Relaxed structures: Al0.625Ga0.375N/Al0.375Ga0.625N on GaN(0001)

Each layer is strained to the substrate's lattice, and an alloy is one quasirandom cell.

A superlattice of the two layers (Al24Ga24N48), relaxed in r2SCAN:
96
Lattice="6.364 0 0 -3.182 5.5114 0 0 0 30.3025" pbc="T T T"
N -0.001 3.667 0.628
N 1.589 0.922 0.674
N 4.774 0.922 0.675
N 3.182 3.669 0.692
Al 0 1.837 1.229
Al 3.181 1.83 1.237
Al -1.586 4.594 1.216
Al 1.585 4.594 1.216
N -0.001 1.796 3.125
N 3.181 1.792 3.13
N -1.588 4.636 3.107
N 1.587 4.636 3.107
Al 1.59 0.922 3.722
Al 4.773 0.922 3.722
Ga -0.001 3.673 3.718
Ga 3.181 3.674 3.71
N 1.59 0.958 5.631
N 4.773 0.958 5.631
N -0.001 3.638 5.664
N 3.181 3.639 5.659
Al -0.001 1.833 6.232
Al 3.181 1.834 6.229
Ga -1.592 4.598 6.256
Ga 1.591 4.598 6.256
N -0.001 1.877 8.129
N 3.181 1.878 8.126
N -1.592 4.555 8.217
N 1.591 4.555 8.217
Ga 1.591 0.929 8.765
Ga 4.771 0.929 8.766
Al -0.001 3.667 8.772
Al 3.181 3.667 8.775
N 1.591 0.924 10.72
N 4.772 0.924 10.721
N 0 3.666 10.675
N 3.182 3.665 10.679
Al -1.59 4.59 11.245
Al 1.59 4.59 11.245
Al 0 1.838 11.267
Al 3.181 1.837 11.275
N -1.589 4.633 13.137
N 1.588 4.632 13.137
N 0 1.797 13.158
N 3.181 1.795 13.171
Ga 3.182 3.677 13.749
Al 1.586 0.919 13.753
Al 4.777 0.919 13.751
Ga -0.001 3.671 13.754
N 1.553 0.936 15.66
N 4.811 0.937 15.656
N -0.001 3.634 15.706
N 3.182 3.678 15.695
Al -0.001 1.834 16.29
Ga 3.183 1.829 16.28
Ga -1.586 4.598 16.306
Ga 1.586 4.6 16.301
N 3.185 1.835 18.234
N -0.002 1.877 18.202
N -1.555 4.572 18.268
N 1.555 4.575 18.258
Ga 1.585 0.923 18.845
Ga 4.779 0.919 18.854
Al 0.003 3.668 18.852
Ga 3.179 3.675 18.859
N 1.592 0.921 20.795
N 4.774 0.88 20.815
N 0.038 3.69 20.764
N 3.148 3.69 20.821
Ga 0 1.841 21.411
Ga 3.184 1.835 21.428
Ga -1.585 4.589 21.405
Al 1.588 4.591 21.405
N 1.623 4.613 23.311
N 0.001 1.798 23.364
N 3.182 1.834 23.398
N -1.621 4.613 23.367
Al 1.588 0.919 23.943
Al 4.777 0.912 23.933
Ga 0.006 3.675 23.939
Al 3.177 3.679 23.922
N 1.553 0.936 25.842
N 4.812 0.933 25.835
N 3.179 3.681 25.816
N 0.002 3.636 25.888
Ga 3.183 1.837 26.442
Al -0.001 1.833 26.462
Ga -1.594 4.594 26.47
Ga 1.593 4.595 26.476
N 3.182 1.838 28.396
N -0.001 1.877 28.369
N -1.558 4.573 28.432
N 1.558 4.573 28.435
Ga 1.584 0.924 29.015
Ga 4.779 0.924 29.018
Al -0.001 3.665 29.018
Ga 3.182 3.672 29.034

A superlattice of the two layers (Al22Ga26N48), relaxed in r2SCAN:
96
Lattice="6.364 0 0 -3.182 5.5114 0 0 0 30.3025" pbc="T T T"
N 1.586 4.639 0.595
N -0.001 1.798 0.67
N 3.181 1.794 0.674
N -1.589 4.638 0.652
Al 4.772 0.917 1.24
Ga 0.005 3.678 1.235
Ga 3.174 3.679 1.226
Al 1.59 0.924 1.25
N 4.773 0.955 3.147
N 1.589 0.958 3.153
N 0.002 3.64 3.179
N 3.178 3.64 3.174
Al -0.002 1.834 3.745
Al 3.182 1.834 3.742
Ga -1.593 4.597 3.768
Ga 1.591 4.598 3.775
N -0.002 1.877 5.639
N 3.182 1.878 5.637
N -1.592 4.554 5.727
N 1.59 4.555 5.73
Ga 1.591 0.929 6.273
Ga 4.771 0.929 6.275
Al -0.001 3.667 6.283
Al 3.181 3.667 6.283
N 1.591 0.924 8.225
N 4.772 0.924 8.226
N -0.001 3.666 8.184
N 3.182 3.666 8.184
Al -1.592 4.59 8.75
Al 1.59 4.59 8.749
Al 0 1.837 8.773
Al 3.181 1.837 8.775
N -1.592 4.634 10.639
N 1.591 4.633 10.639
N 0 1.794 10.661
N 3.181 1.795 10.665
Ga -0.001 3.672 11.246
Al 1.589 0.921 11.253
Al 4.774 0.921 11.251
Ga 3.182 3.674 11.25
N 1.589 0.958 13.159
N 4.775 0.958 13.155
N 0 3.634 13.187
N 3.182 3.637 13.196
Al -0.001 1.832 13.764
Al 3.183 1.828 13.752
Ga -1.588 4.597 13.782
Ga 1.588 4.599 13.776
N 3.186 1.833 15.646
N -0.002 1.876 15.669
N -1.555 4.571 15.735
N 1.556 4.573 15.725
Ga 1.592 0.926 16.295
Ga 4.773 0.922 16.307
Al 0.004 3.666 16.313
Ga 3.179 3.665 16.313
N 1.596 0.922 18.242
N 0.038 3.689 18.218
N 4.772 0.88 18.264
N 3.148 3.687 18.271
Ga 0.001 1.838 18.858
Ga 3.185 1.834 18.881
Ga -1.585 4.59 18.853
Al 1.588 4.59 18.853
N 0.002 1.797 20.809
N 3.183 1.833 20.845
N -1.621 4.614 20.812
N 1.624 4.614 20.756
Al 1.589 0.919 21.391
Al 4.778 0.912 21.378
Ga 0.006 3.674 21.381
Al 3.178 3.678 21.365
N 1.553 0.937 23.287
N 4.812 0.934 23.276
N 0.002 3.635 23.326
N 3.18 3.68 23.254
Al -0.001 1.835 23.904
Ga 3.185 1.839 23.884
Ga -1.594 4.593 23.908
Ga 1.594 4.595 23.91
N 3.185 1.841 25.836
N -0.003 1.879 25.807
N -1.559 4.571 25.868
N 1.558 4.574 25.862
Ga 1.584 0.924 26.44
Ga 4.78 0.921 26.451
Al 0.003 3.668 26.45
Ga 3.18 3.676 26.47
N 1.589 0.923 28.386
N 4.776 0.882 28.407
N 0.036 3.689 28.36
N 3.147 3.692 28.428
Ga -0.001 1.84 29.011
Ga 3.184 1.831 29.017
Ga -1.583 4.594 28.999
Al 1.584 4.595 28.997
